Relaxed structures from a DFT study of the reaction BH* → B* + H* on Ir(211) precovered with 14.6 F per nm²

They can include metastable forms and reference structures, such as a clean host or a free molecule. Learned potentials proposed many of the starting structures, and made any amorphous part.

A slab (F16Ir72), relaxed in rev-vdW-DF2 with the first 36 atoms held:
88
Lattice="10.5678 0 0 -2.1136 10.3543 0 0 0 25" pbc="T T F"
Ir 9.511 0.863 6
Ir 7.397 2.589 6
Ir 5.284 4.314 6
Ir 3.17 6.04 6
Ir 1.057 7.766 6
Ir -1.057 9.492 6
Ir 3.523 0 6.788
Ir 1.409 1.726 6.788
Ir -0.705 3.451 6.788
Ir 7.75 5.177 6.788
Ir 5.636 6.903 6.788
Ir 3.523 8.629 6.788
Ir 5.988 0.863 7.575
Ir 3.875 2.589 7.575
Ir 1.761 4.314 7.575
Ir -0.352 6.04 7.575
Ir 8.102 7.766 7.575
Ir 5.988 9.492 7.575
Ir 0 0 8.363
Ir 8.454 1.726 8.363
Ir 6.341 3.451 8.363
Ir 4.227 5.177 8.363
Ir 2.114 6.903 8.363
Ir 0 8.629 8.363
Ir 2.466 0.863 9.151
Ir 0.352 2.589 9.151
Ir 8.806 4.314 9.151
Ir 6.693 6.04 9.151
Ir 4.579 7.766 9.151
Ir 2.466 9.492 9.151
Ir 7.045 0 9.938
Ir 4.932 1.726 9.938
Ir 2.818 3.451 9.938
Ir 0.705 5.177 9.938
Ir -1.409 6.903 9.938
Ir 7.045 8.629 9.938
Ir 9.501 0.845 10.745
Ir 7.402 2.572 10.703
Ir 5.257 4.318 10.711
Ir 3.159 6.028 10.74
Ir 1.037 7.743 10.742
Ir -1.069 9.479 10.739
Ir 1.396 1.706 11.512
Ir 9.867 3.425 11.482
Ir 7.718 5.161 11.477
Ir 5.617 6.887 11.523
Ir 3.512 8.612 11.512
Ir 1.397 10.335 11.514
Ir 5.975 0.86 12.286
Ir 3.87 2.57 12.286
Ir 1.742 4.305 12.298
Ir -0.356 6.037 12.289
Ir 8.087 7.733 12.301
Ir 5.981 9.471 12.297
Ir 6.334 3.434 13.031
Ir 0.028 0.019 13.106
Ir 8.464 1.754 13.088
Ir 4.246 5.187 13.092
Ir 2.139 6.947 13.093
Ir 0.022 8.656 13.085
Ir 2.503 0.904 13.805
Ir 0.361 2.626 13.814
Ir 8.804 4.33 13.756
Ir 6.727 6.011 13.819
Ir 4.613 7.806 13.824
Ir 2.508 9.542 13.804
Ir 4.991 1.808 14.562
Ir 2.787 3.401 14.564
Ir 0.605 5.086 14.576
Ir 9.082 6.783 14.58
Ir 7.004 8.549 14.573
Ir 4.913 10.348 14.568
F 1.86 6.638 15.147
F -0.223 8.336 15.142
F 8.18 1.613 15.203
F 3.995 4.946 15.177
F 8.249 10.081 15.179
F 0.016 2.197 15.647
F 6.416 5.44 15.63
F 4.255 7.395 15.649
F 2.167 9.19 15.649
F 2.234 0.495 15.65
F 5.271 2.155 16.379
F 2.552 3.076 16.409
F 0.408 4.814 16.438
F 8.869 6.54 16.444
F 6.753 8.246 16.417
F 4.651 10.044 16.41
